Relaxed structures from a DFT study of these cases:
- cleavage on the (211) plane of Mo (Im-3m)
- the (211) surface of Mo (Im-3m); cut between atomic planes 1.29 Å apart

They can include metastable forms, forms that only their symmetry keeps from distorting, and reference structures, such as a clean host or a free molecule. Many lattices were held, and may come from another functional. Learned potentials proposed many of the starting structures, and made any amorphous part.

A slab (12 Mo atoms), relaxed in r2SCAN with the first 4 atoms held:
12
Lattice="2.7292 0 0 0 4.4567 0 0 0 26.7" pbc="T T F"
Mo 1.819 2.229 11.396
Mo 0 0 12.683
Mo 0.91 2.229 13.969
Mo 1.819 0 15.256
Mo 0.861 2.229 6.429
Mo 1.784 0 7.503
Mo 0.037 2.229 8.796
Mo 0.924 0 10.078
Mo 2.715 2.229 16.574
Mo 0.872 0 17.856
Mo 1.855 2.229 19.149
Mo 0.048 0 20.223
